Relaxed structures: P4/nmm AgLaOS(102) on P4mm BaTiO3(100)

1 cell of AgLaOS(102) on 3 of BaTiO3(100), with [010] along [001]; the film is strained by −0.4% and −1.6% in the plane and +1.0% along its normal. The learned potential PET-MAD placed the film on the substrate, for up to three pairs of terminations. DFT then relaxed up to 6 Å on each side of the interface, with the rest of the substrate held and the rest of the film rigid, and the same atoms of each slab alone.

The interface (12 Ag, 15 Ba, 12 La, 57 O, 12 S and 15 Ti atoms), relaxed in r2SCAN+rVV10:
123
Lattice="0 4.0379 0 -11.9285 0 0 0 0 50.4" pbc="T T F"
O -9.947 1.968 6.939
O -5.971 1.968 6.939
O -1.995 1.968 6.939
Ba -11.919 0.02 6.984
Ba -7.943 0.02 6.984
Ba -3.966 0.02 6.984
O -7.961 1.98 8.85
O -3.985 1.98 8.85
O -0.009 1.98 8.85
Ti -9.925 2.074 8.832
Ti -5.949 2.074 8.832
Ti -1.972 2.074 8.832
O -9.943 3.969 8.842
O -5.966 3.969 8.842
O -1.99 3.969 8.842
Ba -11.925 0.014 10.89
Ba -7.949 0.014 10.89
Ba -3.973 0.014 10.89
O -9.943 1.972 10.879
O -5.966 1.972 10.879
O -1.99 1.972 10.879
O -7.952 1.974 12.85
O -3.976 1.974 12.85
O 0 1.974 12.85
Ti -9.94 2.087 12.85
Ti -5.964 2.087 12.85
Ti -1.988 2.087 12.85
O -9.94 3.953 12.85
O -5.964 3.953 12.85
O -1.988 3.953 12.85
Ba -7.952 0.013 14.838
Ba -3.976 0.013 14.838
Ba 0 0.013 14.838
O -9.94 1.974 14.838
O -5.964 1.974 14.838
O -1.988 1.974 14.838
O -7.952 1.974 16.826
O -3.976 1.974 16.826
O 0 1.974 16.826
Ti -9.94 2.087 16.826
Ti -5.964 2.087 16.826
Ti -1.988 2.087 16.826
O -9.94 3.953 16.826
O -5.964 3.953 16.826
O -1.988 3.953 16.826
Ba -7.952 0.013 18.814
Ba -3.976 0.013 18.814
Ba 0 0.013 18.814
O -9.94 1.974 18.814
O -5.964 1.974 18.814
O -1.988 1.974 18.814
O -11.878 1.972 20.797
O -7.924 1.963 20.799
O -3.945 1.968 20.815
Ti -9.981 2.109 20.757
Ti -6.032 2.096 20.819
Ti -2.047 2.094 20.804
O -9.915 3.943 20.797
O -5.959 3.936 20.815
O -1.979 3.944 20.79
Ba -3.966 0.006 22.809
Ba -0.035 0.025 22.803
O -9.904 1.966 22.764
O -6.022 1.958 22.816
O -1.959 1.965 22.778
Ba -7.908 0.018 22.907
Ti -9.959 2.139 24.593
O -3.972 1.954 24.662
O -10.002 3.926 24.662
O -2.008 3.899 24.749
O -0.021 1.94 24.784
Ti -5.789 2.067 24.806
Ti -1.948 2.139 24.763
O -5.875 3.91 24.888
O -8.12 1.935 25.029
O -5.746 1.891 26.722
Ag -11.563 1.813 27.041
S -2.409 1.865 27.28
La -4.795 3.916 27.447
La -8.013 1.853 27.542
S -10.403 3.848 28.064
O -6.985 3.885 28.256
Ag -1.147 3.865 28.348
O -8.323 1.856 29.888
Ag -2.347 1.86 29.993
S -4.982 1.862 30.109
La -10.594 1.855 30.578
La -7.407 3.876 30.675
S -1.104 3.881 31.078
O -9.643 3.873 31.408
Ag -3.784 3.885 31.371
O -11.008 1.855 32.904
Ag -5.035 1.872 32.89
S -7.651 1.847 33.247
La -1.329 1.859 33.609
La -10.085 3.874 33.724
S -3.767 3.885 34.082
Ag -6.381 3.884 34.426
O -0.41 3.874 34.429
Ag -7.702 1.872 35.934
O -1.747 1.855 35.948
S -10.319 1.847 36.291
La -3.997 1.859 36.653
La -0.824 3.874 36.768
S -6.434 3.885 37.126
Ag -9.049 3.884 37.47
O -3.078 3.874 37.473
Ag -10.415 1.861 38.952
O -4.424 1.857 38.992
S -1.097 1.855 39.322
La -6.697 1.859 39.617
La -3.494 3.876 39.802
S -9.105 3.877 40.147
Ag -11.69 3.873 40.505
O -5.776 3.876 40.46
O -7.129 1.857 41.969
Ag -0.963 1.853 41.993
S -3.839 1.855 42.616
La -9.336 1.856 42.743
La -6.208 3.878 42.724
S -11.758 3.872 43.201
Ag -2.43 3.871 43.227
O -8.419 3.876 43.484

The strained slab of P4/nmm AgLaOS(102) alone (12 Ag, 12 La, 12 O and 12 S atoms), relaxed in r2SCAN+rVV10:
48
Lattice="0 4.0379 0 -11.9285 0 0 0 0 30.24" pbc="T T F"
O -5.707 1.857 6.787
Ag -11.684 1.857 7.091
S -2.366 1.858 7.116
La -4.773 3.875 7.526
La -7.908 1.856 7.57
S -10.288 3.875 7.725
O -6.984 3.875 8.312
Ag -1.224 3.877 8.282
O -8.331 1.856 9.836
Ag -2.408 1.86 9.789
S -5.014 1.859 10.152
La -10.621 1.856 10.496
La -7.413 3.875 10.674
S -1.096 3.876 10.993
O -9.685 3.874 11.316
Ag -3.705 3.884 11.324
O -11.028 1.856 12.837
Ag -5.054 1.872 12.823
S -7.671 1.848 13.18
La -1.349 1.859 13.542
La -10.105 3.874 13.657
S -3.786 3.885 14.015
Ag -6.401 3.884 14.36
O -0.43 3.875 14.362
Ag -7.722 1.872 15.867
O -1.767 1.856 15.881
S -10.338 1.848 16.224
La -4.016 1.859 16.586
La -0.844 3.874 16.701
S -6.454 3.885 17.059
Ag -9.068 3.884 17.404
O -3.097 3.875 17.406
Ag -10.434 1.861 18.885
O -4.443 1.857 18.925
S -1.117 1.856 19.255
La -6.716 1.86 19.55
La -3.514 3.876 19.735
S -9.125 3.878 20.08
Ag -11.71 3.874 20.438
O -5.796 3.877 20.393
O -7.148 1.858 21.902
Ag -0.982 1.854 21.926
S -3.858 1.855 22.549
La -9.355 1.857 22.677
La -6.228 3.878 22.657
S -11.778 3.872 23.135
Ag -2.449 3.871 23.16
O -8.438 3.877 23.417

The interface (12 Ag, 15 Ba, 12 La, 57 O, 12 S and 15 Ti atoms), relaxed in r2SCAN+rVV10:
123
Lattice="0 4.0379 0 -11.9285 0 0 0 0 50.4" pbc="T T F"
O -11.832 1.929 6.822
O -7.856 1.929 6.822
O -3.88 1.929 6.822
O -9.893 3.887 6.844
O -5.917 3.887 6.844
O -1.941 3.887 6.844
Ti -10.016 2.096 6.955
Ti -6.04 2.096 6.955
Ti -2.064 2.096 6.955
Ba -7.971 0.009 8.755
Ba -3.995 0.009 8.755
Ba -0.019 0.009 8.755
O -9.918 1.966 8.835
O -5.942 1.966 8.835
O -1.965 1.966 8.835
O -11.88 1.962 10.822
O -7.904 1.962 10.822
O -3.928 1.962 10.822
Ti -10.009 2.101 10.84
Ti -6.033 2.101 10.84
Ti -2.057 2.101 10.84
O -9.921 3.935 10.825
O -5.945 3.935 10.825
O -1.969 3.935 10.825
Ba -7.952 0.013 12.808
Ba -3.976 0.013 12.808
Ba 0 0.013 12.808
O -9.94 1.974 12.808
O -5.964 1.974 12.808
O -1.988 1.974 12.808
O -7.952 1.974 14.796
O -3.976 1.974 14.796
O 0 1.974 14.796
Ti -9.94 2.087 14.796
Ti -5.964 2.087 14.796
Ti -1.988 2.087 14.796
O -9.94 3.953 14.796
O -5.964 3.953 14.796
O -1.988 3.953 14.796
Ba -7.952 0.013 16.784
Ba -3.976 0.013 16.784
Ba 0 0.013 16.784
O -9.94 1.974 16.784
O -5.964 1.974 16.784
O -1.988 1.974 16.784
O -7.952 1.974 18.772
O -3.976 1.974 18.772
O 0 1.974 18.772
Ti -9.94 2.087 18.772
Ti -5.964 2.087 18.772
Ti -1.988 2.087 18.772
O -9.94 3.953 18.772
O -5.964 3.953 18.772
O -1.988 3.953 18.772
Ba -7.938 0.011 20.746
Ba -3.991 0.011 20.732
O -5.978 1.967 20.71
O -1.961 1.971 20.747
Ba -0.014 0.011 20.751
O -9.941 1.982 20.803
O -3.947 1.978 22.719
O -5.967 3.969 22.731
O -11.885 1.976 22.778
O -7.985 1.975 22.796
Ti -9.959 2.08 22.773
Ti -5.968 2.072 22.784
Ti -2.04 2.077 22.763
O -9.926 3.96 22.846
O -1.989 3.96 22.752
O -5.919 1.962 24.587
Ba -0.033 4.035 24.642
Ba -7.93 0.022 24.663
Ba -3.989 0.01 24.731
O -1.984 1.967 24.673
O -9.993 1.979 24.944
Ag -1.704 1.998 26.957
O -7.572 1.975 27.098
La -9.866 1.982 27.545
S -4.382 1.987 27.464
La -6.723 3.987 28.039
S -0.406 4.006 27.964
O -9.009 3.997 28.408
Ag -2.988 4.012 28.472
O -10.379 1.979 29.964
Ag -4.316 1.988 30.035
S -7.031 1.978 30.395
La -0.697 1.979 30.654
La -9.498 3.997 30.788
S -3.121 4.001 31.21
O -11.724 3.997 31.488
Ag -5.698 4.008 31.546
Ag -7.081 1.995 33.013
O -1.126 1.978 33.027
S -9.698 1.97 33.37
La -3.376 1.982 33.733
La -0.203 3.997 33.847
S -5.813 4.008 34.205
Ag -8.428 4.007 34.55
O -2.457 3.997 34.552
Ag -9.749 1.995 36.057
O -3.794 1.978 36.071
S -0.437 1.97 36.414
La -6.043 1.982 36.776
La -2.871 3.997 36.891
S -8.481 4.008 37.249
Ag -11.095 4.007 37.594
O -5.125 3.997 37.596
O -6.47 1.98 39.116
Ag -0.533 1.984 39.075
S -3.144 1.978 39.446
La -8.743 1.982 39.74
La -5.541 3.999 39.925
S -11.152 4 40.27
O -7.823 3.999 40.583
Ag -1.808 3.997 40.628
O -9.175 1.98 42.092
Ag -3.009 1.976 42.116
S -5.885 1.978 42.739
La -8.255 4.001 42.847
La -11.383 1.979 42.867
S -1.876 3.995 43.325
Ag -4.476 3.994 43.35
O -10.465 3.999 43.607
